Relaxed structures from a DFT study of the coincidence interface of Ir(111) with Al-terminated α-Al2O3(0001)

They can include metastable forms and reference structures, such as a clean host or a free molecule. Learned potentials proposed many of the starting structures, and made any amorphous part.

A slab (Al32Ir47O48), relaxed in r2SCAN with the first 127 atoms held:
127
Lattice="8.1561 4.7089 0 -8.1561 4.7089 0 0 0 29.6999" pbc="T T F"
Ir 0.045 1.596 7.209
Ir -6.748 3.951 7.203
Ir -2.676 1.596 7.202
Ir 2.765 1.605 7.222
Ir -1.32 3.948 7.218
Ir -4.036 3.95 7.202
Ir 1.405 3.956 7.203
Ir 4.123 3.955 7.203
Ir -2.674 6.308 7.209
Ir 0.048 6.305 7.203
Ir 2.765 6.307 7.21
Ir -1.307 8.657 7.222
Ir -1.316 0.817 9.395
Ir -5.392 3.163 9.39
Ir -2.673 3.167 9.375
Ir 0.054 3.168 9.388
Ir 2.766 3.169 9.382
Ir 5.474 3.165 9.395
Ir -6.757 5.513 9.395
Ir -4.031 5.518 9.394
Ir -1.309 5.53 9.389
Ir 1.406 5.522 9.391
Ir 4.119 5.524 9.389
Ir 0.047 7.877 9.383
Ir -2.666 4.726 11.549
Ir -4.045 2.375 11.603
Ir -1.32 2.394 11.557
Ir 1.414 2.385 11.553
Ir 4.11 2.382 11.592
Ir -8.118 4.726 11.594
Ir -5.396 4.716 11.576
Ir 0.058 4.744 11.602
Ir 5.463 4.745 11.566
Ir 2.761 4.766 11.591
Ir -1.307 7.097 11.562
Ir 1.43 7.074 11.588
Ir 1.45 3.933 13.746
Ir 0.058 6.357 13.749
Ir -2.645 1.562 13.756
Ir 2.706 1.565 13.763
Ir 0.052 1.655 13.774
Ir -6.698 3.888 13.757
Ir -1.376 3.919 13.768
Ir 6.782 3.923 13.762
Ir -4.044 3.997 13.756
Ir 4.1 4.026 13.752
Ir -2.622 6.282 13.774
Al 3.99 7.023 15.652
Al 0 0.004 15.764
Al 4.076 2.364 15.764
Al 0.018 4.722 15.762
O 0.033 1.665 16.25
O 1.426 3.849 16.25
O -4.045 3.985 16.219
O 4.112 4.029 16.234
O 5.462 6.223 16.22
O 0.037 6.382 16.241
O 1.425 8.56 16.226
O 2.626 1.56 16.257
O -1.443 3.927 16.252
O 6.699 3.923 16.26
O -2.663 6.208 16.252
O 2.608 6.273 16.306
Al -1.381 2.359 17.137
Al -5.429 4.7 17.143
Al 2.717 4.726 17.158
Al -1.358 7.068 17.158
Al 1.357 2.358 17.429
Al -2.723 4.702 17.409
Al 5.427 4.721 17.417
Al 1.373 7.057 17.424
O -1.369 0.897 18.389
O -2.629 3.09 18.395
O -0.097 3.084 18.399
O 2.716 3.246 18.399
O -5.444 3.258 18.41
O -6.707 5.441 18.393
O -4.167 5.435 18.39
O 1.445 5.438 18.418
O 3.991 5.429 18.417
O -1.365 5.603 18.398
O -2.628 7.801 18.397
O -0.088 7.793 18.398
Al -0.005 0.002 19.27
Al -0.006 4.708 19.278
Al -4.079 7.061 19.272
Al 4.075 7.063 19.268
Al -1.363 2.357 19.715
Al -5.442 4.706 19.718
Al 2.715 4.707 19.725
Al -1.362 7.063 19.721
O -0.008 1.466 20.596
O -2.808 1.626 20.6
O -4.084 3.822 20.601
O 4.071 3.818 20.605
O -6.889 3.979 20.602
O -1.272 3.973 20.601
O 1.268 3.976 20.607
O 6.884 3.974 20.596
O -0.009 6.176 20.606
O -5.349 6.325 20.597
O -2.81 6.332 20.599
O 2.806 6.328 20.604
Al 1.356 2.353 21.606
Al -2.723 4.708 21.606
Al 5.434 4.709 21.604
Al 1.356 7.063 21.607
Al 4.075 2.354 21.869
Al -0.003 4.708 21.874
Al 8.152 4.708 21.867
Al 4.074 7.063 21.868
O 1.287 0.869 22.76
O 2.676 3.036 22.763
O -2.792 3.224 22.762
O 0.103 3.153 22.763
O 5.367 3.223 22.761
O -1.403 5.391 22.764
O 6.754 5.391 22.76
O -3.974 5.51 22.761
O 4.183 5.51 22.761
O 1.288 5.578 22.766
O 2.676 7.746 22.763
O 0.103 7.865 22.762
Al -1.365 2.353 22.936
Al -5.441 4.709 22.936
Al 2.716 4.708 22.937
Al -1.362 7.062 22.939

A slab (Al32Ir49O48), relaxed in r2SCAN with the first 129 atoms held:
129
Lattice="8.1561 4.7089 0 -8.1561 4.7089 0 0 0 29.6999" pbc="T T F"
Ir -0.002 1.568 6.615
Ir -6.799 3.93 6.614
Ir -2.716 1.571 6.614
Ir 2.716 1.568 6.615
Ir -4.085 3.925 6.614
Ir -1.355 3.918 6.614
Ir 1.357 3.922 6.615
Ir 4.069 3.918 6.614
Ir 6.798 3.925 6.612
Ir -2.725 6.279 6.612
Ir -0.002 6.272 6.612
Ir 2.717 6.271 6.614
Ir -2.734 3.137 8.789
Ir -0.01 3.145 8.791
Ir 2.727 3.14 8.791
Ir -6.802 5.482 8.791
Ir -4.078 5.493 8.798
Ir -1.368 5.496 8.783
Ir 1.355 5.493 8.798
Ir 4.082 5.503 8.789
Ir 6.795 5.489 8.798
Ir -2.714 7.849 8.783
Ir -0.003 7.839 8.783
Ir 2.723 7.835 8.789
Ir -1.355 2.356 10.975
Ir 1.357 2.353 10.96
Ir 4.081 2.359 10.994
Ir -5.446 4.711 10.975
Ir -2.716 4.704 10.97
Ir -0.011 4.709 10.994
Ir 2.716 4.699 10.975
Ir 5.43 4.704 10.97
Ir -1.362 7.061 10.977
Ir 1.357 7.068 10.97
Ir 4.076 7.061 11.02
Ir 0.001 9.408 10.994
Ir -0.106 1.495 13.151
Ir -2.734 1.582 13.205
Ir -4.086 3.903 13.205
Ir -1.38 3.928 13.184
Ir 4.09 3.935 13.184
Ir 1.346 4.049 13.151
Ir -5.324 6.223 13.151
Ir -2.705 6.291 13.202
Ir -0.023 6.284 13.202
Ir 2.736 6.281 13.205
Ir -1.357 8.61 13.202
Ir 1.361 8.612 13.184
Ir 1.357 2.353 14.946
Al -0.041 4.758 15.629
Al -4.017 7.07 15.629
Al -0.027 9.357 15.629
Al 4.076 7.061 15.655
O 6.706 3.919 16.25
O -4.057 3.996 16.233
O -2.674 6.202 16.25
O 5.487 6.22 16.233
O 2.641 6.26 16.233
O 0.039 6.355 16.25
O -1.413 3.91 16.252
O 4.091 3.973 16.252
O 1.393 8.593 16.252
O 0.109 1.588 16.381
O 2.643 1.654 16.381
O 1.319 3.816 16.381
Al -1.362 7.061 17.146
Al -1.393 2.37 17.169
Al -5.439 4.671 17.169
Al 2.747 4.725 17.169
Al -2.723 4.71 17.39
Al 5.439 4.707 17.39
Al 1.355 7.058 17.39
Al 1.357 2.353 17.76
O -1.359 0.901 18.405
O -2.627 3.099 18.415
O -5.453 3.238 18.415
O -4.184 5.435 18.405
O 1.458 5.43 18.405
O 3.996 5.43 18.415
O -1.375 5.601 18.417
O -2.619 7.803 18.417
O -0.09 7.78 18.417
O -0.117 3.084 18.492
O 2.728 3.263 18.492
O -6.696 5.419 18.492
Al -0.012 4.74 19.302
Al -4.046 7.053 19.302
Al 4.076 7.061 19.271
Al -0.026 9.391 19.302
Al -1.362 7.061 19.725
Al -1.372 2.359 19.758
Al -5.44 4.695 19.758
Al 2.727 4.713 19.758
O -0.01 1.463 20.637
O -4.08 3.817 20.621
O 4.081 3.821 20.641
O -1.277 3.977 20.641
O 1.271 3.981 20.637
O -0.007 6.174 20.622
O -5.345 6.322 20.637
O -2.807 6.332 20.622
O 2.807 6.329 20.621
O 5.344 6.329 20.621
O -1.27 8.678 20.622
O 1.267 8.677 20.641
Al 1.357 2.353 21.646
Al -2.72 4.708 21.634
Al 5.436 4.706 21.634
Al 1.356 7.061 21.634
Al 4.075 2.355 21.9
Al -0.004 4.705 21.9
Al 4.076 7.061 21.885
Al 0 9.415 21.9
O 1.289 0.867 22.798
O 2.678 3.037 22.798
O -2.791 3.22 22.786
O 0.104 3.154 22.798
O 5.369 3.221 22.793
O -1.401 5.392 22.793
O 6.754 5.389 22.788
O -3.971 5.508 22.788
O 4.183 5.511 22.786
O 1.289 5.578 22.788
O 2.68 7.744 22.786
O 0.104 7.862 22.793
Al -1.364 2.352 22.966
Al -5.438 4.705 22.966
Al 2.717 4.709 22.966
Al -1.362 7.061 22.974

A slab (Al32Ir50O48), relaxed in r2SCAN with the first 130 atoms held:
130
Lattice="8.1561 4.7089 0 -8.1561 4.7089 0 0 0 29.6999" pbc="T T F"
Ir 4.739 5.744 6.33
Ir -2.063 8.103 6.329
Ir -0.717 1.031 6.339
Ir -4.785 3.391 6.339
Ir -2.06 3.382 6.322
Ir 0.661 3.39 6.33
Ir 3.361 3.386 6.339
Ir -6.142 5.749 6.329
Ir -0.707 5.745 6.339
Ir 2.018 5.737 6.322
Ir -3.432 5.755 6.325
Ir 0.646 8.109 6.325
Ir -3.431 2.599 8.512
Ir -0.708 2.608 8.512
Ir 2.011 2.605 8.519
Ir -7.509 4.963 8.511
Ir -4.794 4.966 8.522
Ir -2.083 4.955 8.458
Ir 0.647 4.953 8.512
Ir 3.37 4.963 8.512
Ir 6.089 4.959 8.519
Ir -3.431 7.317 8.511
Ir -0.716 7.321 8.522
Ir 1.995 7.309 8.458
Ir -2.069 1.807 10.713
Ir 0.636 1.816 10.712
Ir -6.164 4.162 10.672
Ir -3.428 4.174 10.683
Ir -0.735 4.174 10.674
Ir 2.009 4.162 10.713
Ir 4.714 4.17 10.712
Ir -4.799 6.532 10.735
Ir -2.086 6.517 10.672
Ir 0.65 6.528 10.683
Ir 3.343 6.528 10.674
Ir -0.721 8.887 10.735
Ir -4.799 3.374 12.922
Ir -2.031 3.406 12.875
Ir 0.615 3.54 12.873
Ir -6.04 5.644 12.89
Ir -3.388 5.745 12.901
Ir -0.721 5.728 12.922
Ir 2.047 5.761 12.875
Ir 4.693 5.894 12.873
Ir -1.962 7.999 12.89
Ir 0.69 8.099 12.901
Ir -0.701 0.989 13.118
Ir 3.378 3.343 13.118
Ir 1.363 2.306 14.805
Ir 5.441 4.66 14.805
Al -4.131 2.424 15.532
Al -8.094 4.68 15.509
Al -0.053 4.779 15.532
Al -4.016 7.034 15.509
O -1.404 3.923 16.223
O -4.034 4.002 16.245
O 2.674 6.277 16.223
O 0.044 6.356 16.245
O 0.124 1.616 16.311
O 2.673 1.652 16.315
O 1.366 3.849 16.252
O 4.202 3.97 16.311
O 6.751 4.006 16.315
O -2.677 6.245 16.259
O 5.444 6.204 16.252
O 1.401 8.6 16.259
Al -1.344 2.402 17.14
Al -5.421 4.689 17.146
Al 2.734 4.756 17.14
Al -1.343 7.044 17.146
Al -2.711 4.723 17.356
Al 1.367 7.078 17.356
Al 1.39 2.37 17.652
Al 5.468 4.725 17.652
O -1.321 0.931 18.43
O -2.601 3.092 18.389
O -0.078 3.097 18.448
O -5.445 3.258 18.416
O 2.757 3.286 18.43
O -4.166 5.446 18.406
O 1.477 5.446 18.389
O 4 5.452 18.448
O -1.367 5.612 18.416
O -0.087 7.8 18.406
O -6.675 5.455 18.463
O -2.596 7.81 18.463
Al -4.069 2.395 19.27
Al -8.128 4.697 19.3
Al 0.009 4.75 19.27
Al -4.05 7.052 19.3
Al -1.342 2.38 19.747
Al -5.417 4.715 19.732
Al 2.736 4.734 19.747
Al -1.339 7.07 19.732
O 0.015 1.483 20.63
O -2.788 1.639 20.614
O -4.06 3.835 20.61
O 4.093 3.837 20.63
O -6.867 3.991 20.627
O -1.254 3.994 20.62
O 1.29 3.993 20.614
O 0.018 6.189 20.61
O -5.326 6.342 20.62
O -2.789 6.346 20.627
O 2.824 6.348 20.62
O -1.248 8.696 20.62
Al 1.377 2.37 21.632
Al -2.7 4.725 21.625
Al 5.455 4.724 21.632
Al 1.378 7.079 21.625
Al 0.018 0.017 21.894
Al -4.061 2.369 21.879
Al 4.096 2.372 21.894
Al 0.017 4.723 21.879
O 1.31 0.885 22.788
O 2.696 3.054 22.786
O -2.77 3.239 22.775
O 0.125 3.174 22.781
O 5.388 3.239 22.788
O -1.378 5.408 22.779
O 6.774 5.408 22.786
O -3.953 5.525 22.782
O 4.203 5.528 22.781
O 1.308 5.593 22.775
O 2.7 7.762 22.779
O 0.125 7.879 22.782
Al -1.342 2.372 22.956
Al -5.419 4.723 22.961
Al 2.736 4.726 22.956
Al -1.341 7.077 22.961

A slab (Al32Ir49O48), relaxed in r2SCAN with the first 129 atoms held:
129
Lattice="8.1561 4.7089 0 -8.1561 4.7089 0 0 0 29.6999" pbc="T T F"
Ir -0.004 1.573 6.761
Ir -1.359 3.925 6.761
Ir -2.718 1.578 6.76
Ir -6.791 3.927 6.761
Ir -4.077 3.925 6.761
Ir 1.356 3.927 6.758
Ir 4.079 3.92 6.758
Ir -5.43 6.275 6.76
Ir -2.718 6.278 6.761
Ir -0.006 6.275 6.76
Ir 2.723 6.281 6.758
Ir -1.359 8.628 6.761
Ir 1.347 0.785 8.935
Ir -2.721 3.129 8.937
Ir 0.003 3.141 8.945
Ir 2.713 3.144 8.93
Ir 5.436 3.141 8.945
Ir -4.085 5.501 8.937
Ir -1.349 5.497 8.937
Ir 1.367 5.497 8.93
Ir 4.078 5.486 8.93
Ir 6.804 5.483 8.935
Ir 2.719 7.846 8.945
Ir 0.007 7.86 8.935
Ir -1.366 2.359 11.121
Ir 1.365 2.352 11.117
Ir 4.07 2.357 11.14
Ir -5.43 4.713 11.121
Ir -2.718 4.709 11.106
Ir 0.006 4.716 11.14
Ir 2.719 4.709 11.124
Ir 5.438 4.715 11.117
Ir -1.359 7.056 11.121
Ir 1.354 7.061 11.117
Ir 4.081 7.056 11.14
Ir 0.001 0 11.167
Ir 2.7 1.576 13.33
Ir -4.181 3.851 13.296
Ir -1.244 3.871 13.296
Ir 1.376 3.938 13.348
Ir 4.059 3.932 13.348
Ir 0.015 6.292 13.33
Ir 2.723 6.258 13.348
Ir 5.442 6.26 13.33
Ir -2.729 6.405 13.296
Ir -0.005 1.552 13.352
Ir -6.809 3.939 13.352
Ir -1.34 8.638 13.352
Ir -2.718 4.709 15.091
Al 0.001 0 15.798
Al 4.04 2.405 15.772
Al 0.064 4.717 15.772
Al 4.054 7.005 15.772
O 0.024 1.643 16.377
O 2.668 1.558 16.396
O 1.407 3.849 16.392
O 6.723 3.908 16.377
O 4.12 4.003 16.392
O 5.474 6.241 16.396
O 0.016 6.329 16.396
O 2.631 6.276 16.392
O 1.412 8.577 16.377
O -3.966 3.945 16.526
O -1.432 4.011 16.526
O -2.757 6.172 16.526
Al -1.358 2.319 17.313
Al -5.468 4.727 17.313
Al 2.719 4.709 17.288
Al -1.328 7.082 17.313
Al 1.358 2.358 17.533
Al 5.436 4.706 17.533
Al 1.364 7.064 17.533
Al -2.718 4.709 17.903
O -0.103 3.083 18.548
O -5.434 3.257 18.548
O -2.617 7.787 18.548
O -1.372 0.886 18.558
O -2.615 3.067 18.635
O 2.706 3.249 18.559
O -4.192 5.441 18.635
O 3.991 5.428 18.559
O -6.702 5.456 18.558
O 1.462 5.451 18.559
O -1.347 5.62 18.635
O -0.08 7.787 18.558
Al 0.001 0 19.414
Al 4.069 2.388 19.445
Al 0.035 4.701 19.445
Al 4.055 7.039 19.445
Al -1.359 2.343 19.902
Al -5.447 4.716 19.902
Al 2.719 4.709 19.867
Al -1.348 7.069 19.902
O 0.001 1.465 20.763
O 2.804 1.625 20.783
O -4.085 3.82 20.779
O 4.074 3.822 20.764
O -6.887 3.977 20.763
O -1.264 3.97 20.779
O 1.274 3.98 20.764
O 6.888 3.977 20.763
O 0.006 6.178 20.783
O -2.804 6.338 20.779
O 2.81 6.326 20.764
O 5.348 6.325 20.783
Al 1.361 2.356 21.777
Al -2.718 4.709 21.789
Al 5.437 4.709 21.777
Al 1.361 7.063 21.777
Al 0.001 0 22.029
Al -4.075 2.354 22.043
Al 4.077 2.353 22.043
Al 0 4.712 22.043
O 1.29 0.868 22.929
O 2.68 3.04 22.936
O -2.786 3.223 22.941
O 0.11 3.156 22.931
O 5.369 3.226 22.931
O -1.397 5.394 22.941
O 6.761 5.392 22.929
O -3.971 5.511 22.941
O 4.185 5.51 22.936
O 1.293 5.578 22.936
O 2.679 7.746 22.931
O 0.108 7.868 22.929
Al -1.357 2.353 23.108
Al -5.439 4.709 23.108
Al 2.719 4.709 23.116
Al -1.358 7.066 23.108

A slab (Al32Ir48O48), relaxed in r2SCAN with the first 128 atoms held:
128
Lattice="8.1561 4.7089 0 -8.1561 4.7089 0 0 0 29.6999" pbc="T T F"
Ir -2.717 1.57 7.369
Ir 6.797 3.924 7.369
Ir 0 1.571 7.369
Ir 2.719 1.569 7.369
Ir -6.796 3.924 7.369
Ir -4.078 3.925 7.369
Ir -1.36 3.924 7.369
Ir 1.361 3.924 7.369
Ir 4.078 3.925 7.369
Ir -2.717 6.279 7.369
Ir 0 6.28 7.369
Ir 2.719 6.278 7.369
Ir -1.356 0.784 9.551
Ir 1.358 0.783 9.551
Ir -5.434 3.139 9.551
Ir -2.72 3.138 9.551
Ir 0 3.142 9.551
Ir 2.722 3.139 9.551
Ir 5.436 3.138 9.551
Ir -4.078 5.497 9.551
Ir -1.356 5.493 9.551
Ir 1.358 5.492 9.551
Ir 4.078 5.497 9.551
Ir 0 7.851 9.551
Ir -1.359 2.355 11.723
Ir 1.36 2.355 11.716
Ir -5.437 4.709 11.723
Ir -2.718 4.709 11.716
Ir 2.719 4.709 11.723
Ir 5.438 4.709 11.716
Ir -1.359 7.064 11.723
Ir 1.36 7.064 11.716
Ir 0 0 11.756
Ir -4.078 2.355 11.756
Ir 4.078 2.355 11.756
Ir 0 4.709 11.756
Ir 2.668 1.542 13.938
Ir 0.002 1.628 13.938
Ir -1.41 3.897 13.938
Ir 1.409 3.894 13.938
Ir 6.746 3.897 13.938
Ir -4.076 3.983 13.938
Ir 4.08 3.983 13.938
Ir -2.669 6.248 13.938
Ir 5.487 6.248 13.938
Ir 0.002 6.337 13.938
Ir 2.668 6.251 13.938
Ir 1.409 8.603 13.938
Al 0 0 15.997
Al -4.078 2.355 15.997
Al 4.078 2.355 15.997
Al 0 4.709 15.997
O 2.628 1.561 16.506
O 0.038 1.653 16.506
O -1.45 3.915 16.506
O 1.413 3.851 16.506
O 6.706 3.915 16.506
O -4.04 4.008 16.506
O 4.116 4.008 16.506
O -2.665 6.205 16.506
O 5.491 6.205 16.506
O 2.628 6.27 16.506
O 0.038 6.362 16.506
O 1.413 8.559 16.506
Al -1.359 2.355 17.407
Al -5.437 4.709 17.407
Al 2.719 4.709 17.407
Al -1.359 7.064 17.407
Al 1.36 2.355 17.677
Al -2.718 4.709 17.677
Al 5.438 4.709 17.677
Al 1.36 7.064 17.677
O -1.364 0.893 18.658
O -2.623 3.09 18.658
O -0.091 3.082 18.658
O -5.442 3.247 18.658
O 2.715 3.247 18.658
O -6.701 5.444 18.658
O -4.169 5.437 18.658
O 1.455 5.444 18.658
O 3.987 5.437 18.658
O -1.364 5.602 18.658
O -2.623 7.799 18.658
O -0.091 7.791 18.658
Al 0 0 19.529
Al -4.078 2.355 19.529
Al 4.078 2.355 19.529
Al 0 4.709 19.529
Al -1.359 2.355 19.977
Al -5.437 4.709 19.977
Al 2.719 4.709 19.977
Al -1.359 7.064 19.977
O -0.003 1.467 20.858
O -2.806 1.625 20.858
O -4.081 3.821 20.858
O 4.075 3.821 20.858
O -6.884 3.979 20.858
O -1.268 3.973 20.858
O 1.272 3.979 20.858
O -0.003 6.176 20.858
O -5.346 6.328 20.858
O -2.806 6.334 20.858
O 2.81 6.328 20.858
O -1.268 8.682 20.858
Al 1.36 2.355 21.862
Al -2.718 4.709 21.862
Al 5.438 4.709 21.862
Al 1.36 7.064 21.862
Al 0 0 22.127
Al -4.078 2.355 22.127
Al 4.078 2.355 22.127
Al 0 4.709 22.127
O 1.292 0.87 23.019
O 2.68 3.038 23.019
O -2.786 3.225 23.019
O 0.108 3.156 23.019
O 5.37 3.225 23.019
O -1.399 5.393 23.019
O 6.758 5.393 23.019
O -3.97 5.511 23.019
O 4.186 5.511 23.019
O 1.292 5.579 23.019
O 2.68 7.747 23.019
O 0.108 7.865 23.019
Al -1.359 2.355 23.196
Al -5.437 4.709 23.196
Al 2.719 4.709 23.196
Al -1.359 7.064 23.196

A slab (Al32Ir47O48), relaxed in r2SCAN with the first 127 atoms held:
127
Lattice="8.1561 4.7089 0 -8.1561 4.7089 0 0 0 29.6999" pbc="T T F"
Ir -2.676 1.596 7.202
Ir -1.307 8.657 7.221
Ir 0.045 1.596 7.208
Ir 2.764 1.605 7.221
Ir -1.32 3.948 7.217
Ir -6.749 3.951 7.203
Ir -4.037 3.95 7.202
Ir 1.404 3.956 7.202
Ir 4.122 3.955 7.202
Ir -2.674 6.308 7.208
Ir 0.047 6.304 7.203
Ir 2.764 6.306 7.21
Ir -1.316 0.817 9.394
Ir -5.393 3.163 9.389
Ir -2.674 3.167 9.375
Ir 0.053 3.168 9.388
Ir 2.766 3.169 9.381
Ir 5.473 3.165 9.394
Ir -6.758 5.513 9.395
Ir -4.031 5.518 9.394
Ir -1.309 5.53 9.388
Ir 1.405 5.522 9.39
Ir 4.118 5.524 9.389
Ir 0.047 7.877 9.383
Ir -2.667 4.726 11.548
Ir -4.046 2.375 11.602
Ir -1.32 2.394 11.556
Ir 1.413 2.385 11.552
Ir 4.11 2.382 11.592
Ir -8.118 4.726 11.594
Ir -5.396 4.716 11.575
Ir 0.057 4.744 11.601
Ir 5.463 4.745 11.566
Ir 2.761 4.766 11.59
Ir -1.307 7.098 11.562
Ir 1.43 7.074 11.588
Ir 1.45 3.933 13.745
Ir 0.058 6.357 13.749
Ir -2.646 1.563 13.756
Ir 2.706 1.565 13.763
Ir 0.052 1.655 13.774
Ir -6.699 3.889 13.756
Ir -1.376 3.919 13.767
Ir 6.782 3.924 13.762
Ir -4.044 3.997 13.756
Ir 4.1 4.026 13.751
Ir -2.622 6.282 13.773
Al 3.991 7.023 15.652
Al 0 0.005 15.764
Al 4.076 2.365 15.764
Al 0.018 4.722 15.762
O -4.045 3.985 16.219
O 4.112 4.029 16.235
O 5.462 6.224 16.22
O 0.037 6.382 16.241
O 1.425 8.56 16.226
O 2.626 1.56 16.257
O 0.034 1.666 16.25
O 1.426 3.849 16.25
O -1.443 3.927 16.252
O 6.699 3.924 16.26
O -2.663 6.208 16.251
O 2.608 6.274 16.306
Al -1.381 2.36 17.137
Al -5.429 4.7 17.143
Al 2.717 4.726 17.158
Al -1.358 7.069 17.158
Al 1.357 2.358 17.429
Al -2.723 4.703 17.409
Al 5.428 4.722 17.418
Al 1.374 7.057 17.425
O -1.369 0.897 18.389
O -2.628 3.09 18.395
O -0.097 3.084 18.399
O 2.717 3.246 18.4
O -5.444 3.258 18.41
O -6.707 5.442 18.393
O -4.167 5.435 18.39
O 1.445 5.438 18.418
O 3.991 5.429 18.417
O -1.365 5.603 18.398
O -2.628 7.801 18.397
O -0.088 7.794 18.398
Al -0.004 0.002 19.27
Al -0.006 4.708 19.278
Al -4.079 7.062 19.272
Al 4.075 7.063 19.268
Al -1.362 2.357 19.715
Al -5.442 4.706 19.718
Al 2.715 4.708 19.725
Al -1.361 7.063 19.721
O -0.007 1.466 20.597
O -2.807 1.626 20.6
O -4.083 3.822 20.601
O 4.071 3.819 20.605
O -6.889 3.979 20.602
O -1.272 3.973 20.601
O 1.269 3.976 20.607
O 6.884 3.975 20.597
O -0.009 6.176 20.606
O -5.349 6.326 20.597
O -2.809 6.333 20.599
O 2.806 6.328 20.604
Al 1.356 2.354 21.606
Al -2.722 4.709 21.606
Al 5.434 4.709 21.604
Al 1.356 7.063 21.608
Al 4.075 2.355 21.869
Al -0.003 4.708 21.874
Al 8.153 4.709 21.867
Al 4.075 7.064 21.868
O 1.288 0.87 22.76
O 2.676 3.036 22.763
O -2.791 3.224 22.763
O 0.103 3.154 22.764
O 5.368 3.224 22.761
O -1.403 5.391 22.764
O 6.754 5.392 22.76
O -3.974 5.511 22.761
O 4.183 5.51 22.761
O 1.288 5.578 22.766
O 2.676 7.747 22.763
O 0.104 7.866 22.762
Al -1.364 2.354 22.937
Al -5.441 4.709 22.936
Al 2.716 4.708 22.937
Al -1.362 7.062 22.94

A slab (Al32Ir48O48), relaxed in r2SCAN with the first 128 atoms held:
128
Lattice="8.1561 4.7089 0 -8.1561 4.7089 0 0 0 29.6999" pbc="T T F"
Ir -0.001 1.571 7.119
Ir -1.36 3.923 7.119
Ir -2.718 1.569 7.119
Ir 2.718 1.569 7.119
Ir -6.796 3.924 7.119
Ir -4.079 3.925 7.119
Ir 1.36 3.924 7.119
Ir 4.077 3.925 7.119
Ir 6.796 3.923 7.119
Ir -2.718 6.278 7.119
Ir -0.001 6.28 7.119
Ir 2.718 6.278 7.119
Ir -1.357 0.784 9.301
Ir 1.357 0.783 9.301
Ir -5.435 3.138 9.301
Ir -2.721 3.137 9.301
Ir -0.001 3.142 9.301
Ir 2.721 3.138 9.301
Ir 5.435 3.137 9.301
Ir -4.079 5.496 9.301
Ir -1.357 5.493 9.301
Ir 1.357 5.492 9.301
Ir 4.077 5.496 9.301
Ir -0.001 7.851 9.301
Ir 0 0 11.505
Ir -4.078 2.354 11.505
Ir -1.36 2.354 11.472
Ir 1.359 2.354 11.465
Ir 4.078 2.354 11.505
Ir -5.438 4.709 11.472
Ir -2.719 4.709 11.465
Ir 0 4.709 11.505
Ir 2.718 4.709 11.472
Ir 5.437 4.709 11.465
Ir -1.36 7.063 11.472
Ir 1.359 7.063 11.465
Ir 2.665 1.541 13.687
Ir 0.002 1.63 13.687
Ir -1.413 3.895 13.687
Ir 1.41 3.892 13.687
Ir 6.743 3.895 13.687
Ir -4.077 3.984 13.687
Ir 4.08 3.984 13.687
Ir -2.668 6.247 13.687
Ir 2.665 6.25 13.687
Ir 5.488 6.247 13.687
Ir 0.002 6.339 13.687
Ir 1.41 8.601 13.687
Al 0 0 15.744
Al -4.078 2.354 15.744
Al 4.078 2.354 15.744
Al 0 4.709 15.744
O 2.627 1.56 16.252
O 0.037 1.653 16.252
O 1.413 3.85 16.252
O -1.451 3.915 16.252
O 6.705 3.915 16.252
O -4.041 4.008 16.252
O 4.115 4.008 16.252
O -2.665 6.204 16.252
O 5.491 6.204 16.252
O 2.627 6.269 16.252
O 0.037 6.362 16.252
O 1.413 8.559 16.252
Al -1.36 2.354 17.153
Al -5.438 4.709 17.153
Al 2.718 4.709 17.153
Al -1.36 7.063 17.153
Al 1.359 2.354 17.423
Al -2.719 4.709 17.423
Al 5.437 4.709 17.423
Al 1.359 7.063 17.423
O -1.364 0.892 18.404
O -2.624 3.089 18.404
O -0.091 3.082 18.404
O -5.442 3.247 18.404
O 2.714 3.247 18.404
O -6.702 5.444 18.404
O -4.169 5.436 18.404
O 1.454 5.444 18.404
O 3.987 5.436 18.404
O -1.364 5.601 18.404
O -2.624 7.798 18.404
O -0.091 7.791 18.404
Al 0 0 19.275
Al -4.078 2.354 19.275
Al 4.078 2.354 19.275
Al 0 4.709 19.275
Al -1.36 2.354 19.724
Al -5.438 4.709 19.724
Al 2.718 4.709 19.724
Al -1.36 7.063 19.724
O -0.004 1.466 20.605
O -2.807 1.624 20.605
O -4.082 3.821 20.605
O 4.074 3.821 20.605
O -6.885 3.979 20.605
O -1.268 3.973 20.605
O 1.271 3.979 20.605
O -0.004 6.175 20.605
O -5.347 6.327 20.605
O -2.807 6.333 20.605
O 2.81 6.327 20.605
O -1.268 8.682 20.605
Al 1.359 2.354 21.609
Al -2.719 4.709 21.609
Al 5.437 4.709 21.609
Al 1.359 7.063 21.609
Al 0 0 21.873
Al -4.078 2.354 21.873
Al 4.078 2.354 21.873
Al 0 4.709 21.873
O 1.291 0.87 22.766
O 2.679 3.038 22.766
O -2.787 3.224 22.766
O 0.107 3.156 22.766
O 5.369 3.224 22.766
O -1.399 5.392 22.766
O 6.757 5.392 22.766
O -3.971 5.51 22.766
O 4.185 5.51 22.766
O 1.291 5.578 22.766
O 2.679 7.747 22.766
O 0.107 7.865 22.766
Al -1.36 2.354 22.941
Al -5.438 4.709 22.941
Al 2.718 4.709 22.941
Al -1.36 7.063 22.941
